Relaxed surfaces of Cu2ZnGeTe4 (I-4)

Miller indices refer to the conventional cell with roughly a = 6.1 Å, c = 12.2 Å. A slab's termination, or an adsorbate's site, needn't be the most stable one. Unless it was free, the lattice is the bulk crystal's, which may come from another functional.

A (112) slab (6 Cu, 3 Ge, 12 Te and 3 Zn atoms), relaxed in r2SCAN+rVV10 with the first 8 atoms held:
24
Lattice="7.3165 0 0 0 8.4676 0 0 0 22.0792" pbc="T T F"
Te 2.458 4.19 10.583
Te 6.138 6.401 10.607
Te 2.4 0.043 10.665
Te 6.087 2.067 10.677
Cu 0 0 11.496
Cu 3.658 2.117 11.496
Zn 0 4.234 11.496
Ge 3.658 6.351 11.496
Te 1.249 2.139 7.143
Te 4.865 4.242 7.084
Te 4.934 8.435 7.062
Te 1.186 6.253 7.246
Ge 6.089 2.128 8.032
Cu 2.475 4.214 8.018
Cu 6.09 6.319 8.019
Zn 2.454 8.391 8.003
Te 0.032 0.132 14.079
Te 3.461 2.235 14.08
Te 7.311 4.241 14.144
Te 3.626 6.354 14.194
Zn 4.84 0.14 14.37
Cu 4.872 4.221 14.413
Cu 1.151 6.418 14.375
Ge 1.142 2.179 15.478

A (101) slab (6 Cu, 3 Ge, 12 Te and 3 Zn atoms), relaxed in r2SCAN+rVV10 with the first 10 atoms held:
24
Lattice="5.9875 0 0 -2.9938 6.676 0 0 0 29.7125" pbc="T T F"
Cu 2.994 2.667 11.879
Te 1.492 0.678 12.482
Zn 0 5.333 13.217
Te 4.424 3.341 13.897
Ge 0 1.324 14.555
Te 1.502 5.952 15.276
Cu 2.994 3.991 15.893
Te 1.563 2.002 16.564
Cu 0 6.658 17.231
Te -1.502 4.669 17.833
Te 1.343 3.365 7.138
Zn 2.582 1.557 8.427
Te -1.596 5.951 8.401
Ge -0.001 4.05 9.181
Te 4.563 1.961 10.008
Cu -2.914 6.621 10.462
Te 1.565 4.701 11.224
Zn 0.023 2.672 18.58
Te 4.426 0.641 19.232
Ge 3.014 5.308 19.928
Te 1.58 3.211 20.67
Cu 2.639 0.809 20.935
Cu -0.04 4.823 21.538
Te -1.966 6.107 22.235

A (110) slab (6 Cu, 3 Ge, 12 Te and 3 Zn atoms), relaxed in r2SCAN+rVV10 with the first 8 atoms held:
24
Lattice="7.3165 0 0 -2.4165 6.9059 0 0 0 24.9383" pbc="T T F"
Cu 3.658 0 11.414
Te 3.629 2.563 11.364
Ge -1.208 3.453 11.414
Te -1.188 6.087 11.465
Cu 0 0 13.531
Zn 2.45 3.453 13.531
Te 2.5 6.075 13.488
Te -0.008 2.54 13.575
Te -1.273 6.152 7
Te 3.531 2.751 7.085
Ge 3.604 0.161 7.234
Cu 5.713 3.775 7.762
Te 0.072 2.637 9.266
Cu 2.486 3.511 9.292
Te 2.424 6.048 9.328
Zn -2.391 6.887 9.253
Ge 3.622 0.022 15.643
Te -1.236 5.949 15.573
Te 3.737 2.659 15.679
Cu -1.072 3.359 15.81
Cu 1.993 3.63 17.148
Zn 7.021 0.41 17.202
Te 2.363 6.052 17.776
Te -0.116 2.739 18.085

A (102) slab (10 Cu, 5 Ge, 20 Te and 5 Zn atoms), relaxed in r2SCAN+rVV10 with the first 8 atoms held:
40
Lattice="5.9875 0 0 0 16.9063 0 0 0 22.8068" pbc="T T F"
Te 1.492 0.029 11.357
Cu 2.994 2.106 11.414
Te 1.563 4.234 11.422
Cu 2.994 6.333 11.414
Ge 2.994 10.559 11.414
Te 1.431 12.68 11.429
Zn 2.994 14.786 11.414
Te 1.502 8.388 11.45
Te 1.582 8.476 6.983
Ge 3.09 14.72 7.021
Te 1.308 4.219 7.093
Te 1.321 12.764 7.109
Te 1.361 16.768 7.063
Zn 2.528 2.025 7.749
Cu 2.548 6.312 7.734
Cu 2.496 10.665 7.731
Zn 0.188 8.49 9.123
Te 4.513 10.624 9.222
Ge 5.936 4.251 9.316
Te 4.458 6.433 9.331
Cu 0.019 12.721 9.305
Te 4.527 14.789 9.302
Cu 0.055 16.829 9.253
Te 4.53 1.999 9.372
Te 4.435 2.161 13.527
Te 4.454 6.387 13.462
Cu 5.985 8.422 13.514
Te 4.58 10.582 13.542
Zn 0.053 4.294 13.606
Te 4.508 14.671 13.562
Ge 5.964 16.9 13.554
Cu 0.142 12.66 13.672
Cu 2.524 2.143 15.122
Zn 2.474 10.538 15.114
Cu 2.504 14.76 15.066
Te 1.301 8.325 15.718
Te 1.361 16.904 15.721
Te 1.445 4.287 15.795
Ge 3.133 6.381 15.815
Te 1.384 12.686 15.878

A (123) slab (10 Cu, 5 Ge, 20 Te and 5 Zn atoms), relaxed in r2SCAN+rVV10 with the first 15 atoms held:
40
Lattice="7.3165 0 0 -2.45 13.1624 0 0 0 25.0695" pbc="T T F"
Cu 2.417 1.812 10.462
Te 3.595 4.039 10.778
Cu 3.625 12.931 11.017
Te 0.017 1.988 11.275
Zn -0.033 10.889 11.573
Te 3.646 0.032 11.794
Ge 3.625 8.846 12.128
Te 4.825 11.17 12.443
Cu -0.033 6.803 12.683
Te 1.145 9.031 13
Cu 3.625 4.76 13.239
Te 4.883 6.979 13.497
Zn -0.033 2.717 13.794
Te 1.196 5.024 14.016
Ge 3.625 0.675 14.349
Ge -1.17 12.116 7.232
Te 6.038 3.444 7.349
Zn 4.796 1.236 7.786
Te 2.266 1.334 7.926
Te 3.74 12.355 8.499
Cu 2.379 10.333 8.761
Te -0.068 10.337 9.001
Cu -1.241 8.18 9.291
Te 3.607 8.291 9.48
Ge 6.078 3.843 9.838
Zn 2.434 6.055 9.815
Te -0.08 6.193 10.198
Te 4.811 3.028 14.674
Cu 4.66 11.752 14.928
Te 1.157 0.873 15.251
Cu 1.115 9.925 15.423
Te 2.354 12.134 15.908
Zn 4.779 7.924 15.996
Te -1.262 10.146 16.272
Cu 2.53 2.642 16.406
Ge 1.091 5.908 16.532
Cu 4.389 4.247 16.814
Te 2.301 8.196 16.895
Te 5.963 6.066 17.473
Te 2.284 4.311 18.212

A (213) slab (10 Cu, 5 Ge, 20 Te and 5 Zn atoms), relaxed in r2SCAN+rVV10 with the first 15 atoms held:
40
Lattice="7.3165 0 0 2.45 13.1624 0 0 0 25.1488" pbc="T T F"
Te 2.4 0.26 10.564
Ge 6.108 11.12 10.799
Te 6.087 2.209 11.107
Cu 0 0 11.355
Te 2.458 4.283 11.573
Cu 3.658 2.043 11.91
Te 6.138 6.41 12.176
Zn 7.316 4.086 12.465
Te 2.4 8.431 12.785
Ge 3.658 6.128 13.021
Te 6.087 10.38 13.328
Cu 7.316 8.171 13.576
Te 2.458 12.454 13.794
Cu 3.658 10.214 14.131
Te 3.688 1.419 14.397
Te 4.982 1.503 7
Te 1.226 3.419 7.637
Te 4.864 5.457 8.242
Zn 2.783 1.525 8.366
Cu 8.196 12.832 8.372
Ge 6.124 3.234 8.656
Te 8.536 7.256 8.661
Cu 2.488 5.096 9.126
Te 4.998 9.365 9.232
Cu 6.189 7.11 9.675
Te 8.65 11.225 10.107
Zn 2.608 8.757 10.163
Zn 7.333 12.222 14.801
Te 7.339 3.465 15.034
Ge 1.217 1.103 15.319
Cu 4.898 3.336 15.32
Te 3.709 5.486 15.64
Cu 1.233 5.481 15.833
Te 7.446 7.68 16.101
Zn 4.928 7.651 16.357
Te 3.614 9.774 16.68
Te 7.416 11.741 17.352
Cu 4.918 11.787 17.433
Te 1.07 0.614 17.799
Ge 8.519 9.373 17.984

A (114) slab (10 Cu, 5 Ge, 20 Te and 5 Zn atoms), relaxed in r2SCAN+rVV10 with the first 16 atoms held:
40
Lattice="8.4676 0 0 4.2338 10.3589 0 0 0 25.2632" pbc="T T F"
Zn 4.234 6.874 10.8
Cu 8.468 6.874 10.8
Te 8.424 9.414 10.817
Te 4.277 9.496 10.759
Te 6.3 2.599 12.008
Cu 6.351 10.323 12.02
Ge 10.585 10.323 12.02
Te 2.167 2.528 12.058
Cu 4.234 3.414 13.239
Zn 8.468 3.414 13.239
Te 8.511 6.036 13.198
Te 4.19 5.953 13.256
Te 6.3 9.497 14.446
Ge 6.351 6.863 14.459
Cu 10.585 6.863 14.459
Te 10.635 9.426 14.496
Te 10.567 9.759 6.8
Te 6.403 9.638 7.111
Ge 5.225 7.412 7.562
Cu 11.367 7.707 7.903
Te 4.248 2.679 8.218
Te 8.394 2.458 8.252
Cu 12.624 10.201 8.279
Zn 4.399 0.041 8.382
Ge 2.072 3.304 9.506
Cu 6.351 3.377 9.53
Te 6.403 6.011 9.584
Te 10.514 6.007 9.59
Te 4.101 2.537 15.638
Te 8.532 2.465 15.694
Cu 4.272 10.22 15.798
Zn 8.413 10.248 15.809
Cu 6.323 3.48 16.208
Te 6.389 5.88 16.907
Te 10.513 6.11 16.915
Ge 2.101 3.322 17.325
Zn 4.259 7.285 17.454
Cu 8.393 7.298 17.497
Te 4.893 9.619 18.238
Te 7.763 9.537 18.291

A (121) slab (8 Cu, 4 Ge, 16 Te and 4 Zn atoms), relaxed in r2SCAN+rVV10 with the first 12 atoms held:
32
Lattice="7.3165 0 0 0.0335 11.1907 0 0 0 24.4435" pbc="T T F"
Te 6.087 1.54 10.425
Cu 3.658 0.801 10.782
Te 4.85 5.584 11.161
Cu 2.45 4.798 11.435
Te 3.721 9.638 11.798
Ge 1.242 8.795 12.088
Te 2.458 2.431 12.355
Zn 7.316 1.602 12.741
Te 1.221 6.338 13.038
Cu 6.108 5.599 13.394
Te 7.3 10.382 13.773
Cu 4.9 9.596 14.048
Te 4.725 4.632 7.269
Te 3.93 7.403 7.625
Zn 2.765 3.094 8.187
Te 2.778 0.61 8.303
Cu 1.734 7.29 8.725
Te 1.192 4.877 9.178
Cu 0.585 0.217 9.37
Ge 6.078 4.03 9.524
Te 0.093 8.924 9.705
Zn 4.877 7.962 10.057
Te 6.007 3.179 14.329
Ge 3.544 2.28 14.754
Te 4.895 7.256 14.952
Zn 2.5 6.313 15.418
Cu 1.69 9.96 15.559
Te 3.854 11.137 15.841
Cu 0.146 4.079 16.102
Te 2.568 3.924 16.549
Ge 6.691 6.246 16.549
Te 1.251 7.977 17.053

A (211) slab (8 Cu, 4 Ge, 16 Te and 4 Zn atoms), relaxed in r2SCAN+rVV10 with the first 12 atoms held:
32
Lattice="7.3165 0 0 -0.0335 11.1907 0 0 0 24.4124" pbc="T T F"
Zn 7.283 9.589 10.396
Te 4.825 10.451 10.701
Cu 6.075 5.592 11.049
Te 3.646 6.369 11.312
Cu 4.867 1.594 11.702
Te 2.467 2.347 12.057
Ge 3.625 8.788 12.355
Te 1.145 9.592 12.739
Zn 2.417 4.791 13.009
Te 7.275 5.653 13.314
Cu 1.208 0.794 13.662
Te 6.096 1.571 13.925
Te 3.544 8.089 7.25
Te 2.229 4.002 7.879
Ge 5.379 6.492 7.958
Zn 4.715 4.182 8.352
Te 1.085 0.003 8.566
Cu 3.23 10 8.829
Cu 2.578 6.36 8.942
Te 0.088 7.162 9.45
Ge 1.309 2.346 9.699
Te 6.139 3.149 10.185
Cu 0.072 7.939 14.428
Te 4.869 8.802 14.682
Ge 6.122 4.026 14.955
Zn 4.252 0.172 15.121
Te 3.661 4.822 15.357
Cu 3.091 7.287 15.65
Te 2.04 0.688 16.136
Cu 1.992 3.163 16.234
Te 0.912 7.404 16.778
Te 0.184 4.596 17.155
